Relaxed point defects in AcH2I (P-3m1)

Each is one defect in a periodic cell, named by the atoms that it adds and removes. Nearby atoms may have rearranged, and its site needn't be the most stable one. Unless it was free, the lattice is the bulk crystal's, which may come from another functional.

As in place of one I atom (Ac14AsH28I13, charge -2), relaxed in r2SCAN+rVV10:
56
Lattice="2.1359 11.0985 0 -8.5436 7.399 0 -2.1359 3.6995 11.6281" pbc="T T T"
H -0.007 4.942 0.701
H -2.159 8.623 0.718
H 0.012 12.328 0.707
H -4.28 12.352 0.713
H -4.306 4.945 0.768
H -6.412 8.611 0.757
H -6.395 16.051 0.762
H -2.147 3.696 1.521
H -0.017 7.408 1.536
H -6.415 11.106 1.526
H -2.15 11.098 1.519
Ac 0.004 2.458 1.713
Ac -2.15 6.165 1.713
H -4.283 7.398 1.7
Ac -4.289 9.852 1.724
Ac 0.01 9.881 1.719
Ac -6.407 13.574 1.712
Ac -2.151 13.573 1.719
H -4.284 14.803 1.698
H -6.416 18.5 1.691
Ac -6.413 6.174 1.827
I -2.128 8.644 4.027
I -8.555 12.325 4.015
I -4.28 12.315 4.03
I -0.015 12.348 4.032
I -4.239 4.91 4.077
I -6.437 8.689 4.088
I -6.458 16.002 4.075
I -2.136 6.167 7.489
I -4.256 9.887 7.501
I 0.028 9.863 7.504
I -6.381 13.544 7.504
I -2.123 13.584 7.508
I -4.288 17.255 7.507
As -8.526 9.861 7.93
Ac -2.13 8.632 9.776
Ac -6.51 8.697 9.792
Ac -8.536 12.202 9.776
Ac -4.241 12.328 9.804
Ac -6.413 16.009 9.802
Ac -2.138 16.049 9.795
Ac -8.422 19.79 9.781
H -4.25 7.395 9.947
H -2.126 11.092 9.981
H -8.535 14.799 9.958
H -4.256 14.796 9.971
H -2.189 3.733 10.3
H -6.331 11.141 10.315
H -6.39 18.416 10.324
H -2.182 6.21 10.859
H -4.192 9.882 10.864
H -6.334 13.627 10.872
H -2.211 13.583 10.874
H -8.551 17.181 10.862
H -4.231 17.175 10.869
H -8.536 9.863 11.036

As in place of one I atom (Ac14AsH28I13), relaxed in r2SCAN+rVV10:
56
Lattice="2.1359 11.0985 0 -8.5436 7.399 0 -2.1359 3.6995 11.6281" pbc="T T T"
H 0.032 4.948 0.743
H -4.278 12.284 0.74
H -4.252 4.963 0.778
H -6.412 8.59 0.774
H -2.15 8.62 0.775
H -0.041 12.339 0.753
H -6.448 16.055 0.774
H -4.281 14.797 1.39
H -2.138 3.696 1.561
H -0.015 7.4 1.602
H -6.415 11.094 1.593
H -2.153 11.093 1.6
H -6.423 18.499 1.645
H -4.28 7.393 1.683
Ac 0.005 2.457 1.817
Ac -2.141 6.163 1.826
Ac -4.283 9.853 1.834
Ac -0.004 9.868 1.832
Ac -6.415 13.564 1.792
Ac -2.141 13.562 1.803
Ac -6.411 6.166 1.857
I -4.28 4.899 4.123
I -6.43 8.648 4.144
I -2.136 8.629 4.129
I -8.55 12.315 4.108
I -0.004 12.339 4.115
I -4.287 12.35 4.099
I -6.414 15.997 4.122
I -2.109 6.091 7.563
I 0.029 9.829 7.592
I -4.21 9.868 7.552
I -6.418 13.452 7.565
I -2.174 13.589 7.561
I -4.298 17.229 7.598
As -8.541 9.679 7.851
H -6.399 19.367 8.544
Ac -2.115 8.584 9.844
Ac -6.32 8.726 9.849
Ac -0.074 12.415 9.841
Ac -6.417 15.87 9.847
Ac -8.555 12.178 9.878
Ac -4.246 12.302 9.879
Ac -2.139 16.037 9.86
H -4.241 7.381 10.029
H -2.127 11.048 10.085
H -8.545 14.732 10.09
H -4.252 14.778 10.121
H -2.198 3.713 10.212
H -6.351 11.115 10.264
H -2.161 6.154 10.92
H -4.227 9.842 10.912
H -6.378 13.563 10.908
H -2.157 13.558 10.916
H -8.336 17.33 10.885
H -4.46 17.353 10.89
H -8.544 9.743 11.008

As in place of one I atom (Ac14AsH28I13, charge +2), loosely relaxed in r2SCAN+rVV10:
56
Lattice="2.1359 11.0985 0 -8.5436 7.399 0 -2.1359 3.6995 11.6281" pbc="T T T"
H -4.353 5.043 0.706
H -6.345 16.132 0.711
H 0.03 4.953 0.769
H -6.416 8.559 0.775
H -2.194 8.634 0.797
H -4.266 12.327 0.76
H -0.012 12.321 0.791
H -4.278 14.832 1.432
H -2.17 3.727 1.499
H 0.015 7.434 1.511
H -6.412 11.084 1.575
H -2.147 11.11 1.645
H -6.41 18.517 1.739
H -4.295 7.411 1.759
Ac -6.406 13.56 1.831
Ac -0.014 2.484 1.879
Ac -2.132 6.199 1.862
Ac -4.268 9.871 1.906
Ac -0.002 9.893 1.892
Ac -2.147 13.566 1.855
Ac -6.413 6.203 1.973
I -8.552 12.348 4.145
I -4.289 12.364 4.143
I -4.271 4.919 4.152
I -2.11 8.639 4.174
I -6.436 8.668 4.215
I -0.016 12.366 4.182
I -6.405 15.997 4.157
I -2.107 6.064 7.584
I 0.018 9.795 7.584
I -4.203 9.869 7.566
I -6.442 13.488 7.584
I -2.222 13.561 7.581
I -4.235 17.189 7.605
As -8.549 9.468 7.981
H -6.392 19.115 8.537
H -8.528 9.91 9.505
Ac -6.121 8.591 9.861
Ac -2.098 8.588 9.88
Ac -4.331 12.304 9.918
Ac -0.284 12.283 9.86
Ac -8.556 12.455 9.927
Ac -6.382 15.928 9.88
Ac -2.106 15.976 9.91
H -4.142 7.306 10.018
H -2.257 11.02 10.036
H -8.513 14.83 10.107
H -4.259 14.772 10.15
H -2.055 3.618 10.304
H -6.504 11.024 10.325
H -2.086 6.158 10.948
H -4.223 9.815 10.924
H -2.195 13.507 10.936
H -6.455 13.604 10.932
H -8.4 17.356 10.895
H -4.364 17.352 10.905

As in place of one I atom (Ac14AsH28I13, charge -1, atomic moments summing to 0.5 μB), loosely relaxed in r2SCAN+rVV10:
56
Lattice="2.1359 11.0985 0 -8.5436 7.399 0 -2.1359 3.6995 11.6281" pbc="T T T"
H -4.294 4.942 0.744
H -0.007 4.937 0.716
H -6.417 8.618 0.747
H -2.162 8.624 0.724
H -4.281 12.348 0.723
H 0.008 12.323 0.723
H -6.405 16.047 0.749
H -2.15 3.697 1.531
H -0.014 7.406 1.538
H -6.416 11.098 1.545
H -2.149 11.099 1.541
H -4.286 14.799 1.644
Ac -2.141 6.167 1.749
H -4.285 7.398 1.651
H -6.42 18.501 1.663
Ac -0.002 2.466 1.752
Ac -6.416 6.169 1.783
Ac -4.279 9.858 1.763
Ac -0.001 9.873 1.76
Ac -6.415 13.567 1.75
Ac -2.148 13.567 1.756
I -4.266 4.925 4.069
I -2.132 8.632 4.061
I -6.432 8.651 4.087
I -8.554 12.325 4.06
I -4.286 12.322 4.059
I -0.01 12.345 4.068
I -6.434 16.017 4.075
I -2.139 6.171 7.507
I -4.263 9.881 7.508
I 0.027 9.862 7.514
I -6.393 13.562 7.522
I -2.123 13.58 7.521
I -4.267 17.256 7.511
As -8.534 9.868 7.968
Ac -2.132 8.634 9.796
Ac -6.441 8.654 9.797
Ac -8.544 12.291 9.802
Ac -4.259 12.328 9.815
Ac -6.401 16.031 9.815
Ac -2.134 16.036 9.814
Ac -8.503 19.747 9.805
H -4.25 7.391 9.977
H -2.138 11.092 9.987
H -8.531 14.814 9.992
H -4.26 14.797 10.009
H -6.364 11.121 10.246
H -6.391 18.457 10.242
H -2.163 3.717 10.27
H -2.154 6.207 10.874
H -8.535 9.864 10.904
H -4.217 9.862 10.87
H -6.375 13.613 10.88
H -2.186 13.557 10.883
H -8.555 17.224 10.875
H -4.227 17.215 10.877

As in place of one I atom (Ac14AsH28I13, charge +1, atomic moments summing to 0.5 μB), loosely relaxed in r2SCAN+rVV10:
56
Lattice="2.1359 11.0985 0 -8.5436 7.399 0 -2.1359 3.6995 11.6281" pbc="T T T"
H 0.03 4.944 0.756
H -4.248 4.971 0.77
H -6.412 8.596 0.757
H -2.157 8.626 0.782
H -4.275 12.283 0.754
H -0.04 12.336 0.767
H -6.454 16.054 0.763
H -4.281 14.793 1.339
H -2.144 3.702 1.557
H -0.008 7.402 1.601
H -6.415 11.087 1.594
H -2.152 11.094 1.62
H -6.424 18.501 1.601
H -4.284 7.395 1.651
Ac -0.003 2.463 1.835
Ac -6.414 6.164 1.81
Ac -6.414 13.56 1.816
Ac -2.14 13.56 1.828
Ac -2.135 6.172 1.855
Ac -4.279 9.855 1.863
Ac -0.007 9.865 1.857
I -4.304 4.919 4.116
I -6.438 8.621 4.143
I -8.548 12.316 4.133
I -0.003 12.338 4.144
I -4.287 12.353 4.12
I -6.386 16.014 4.116
I -2.134 8.631 4.155
I -2.106 6.096 7.57
I -4.216 9.866 7.563
I -6.427 13.479 7.572
I -2.178 13.589 7.567
I -8.497 17.257 7.595
I -4.297 17.257 7.606
As -8.544 9.674 7.86
H -6.395 19.353 8.492
Ac -2.104 8.592 9.856
Ac -6.248 8.679 9.882
Ac -8.555 12.272 9.884
Ac -4.267 12.31 9.886
Ac -0.151 12.371 9.87
Ac -6.407 15.89 9.874
Ac -2.133 16.026 9.875
H -2.157 3.691 10.142
H -4.205 7.365 10.056
H -2.165 11.045 10.094
H -8.533 14.741 10.099
H -4.256 14.781 10.125
H -6.394 11.095 10.209
H -8.544 9.695 10.822
H -2.121 6.144 10.922
H -4.23 9.835 10.922
H -2.156 13.548 10.925
H -6.413 13.567 10.911
H -8.38 17.324 10.895
H -4.415 17.349 10.903
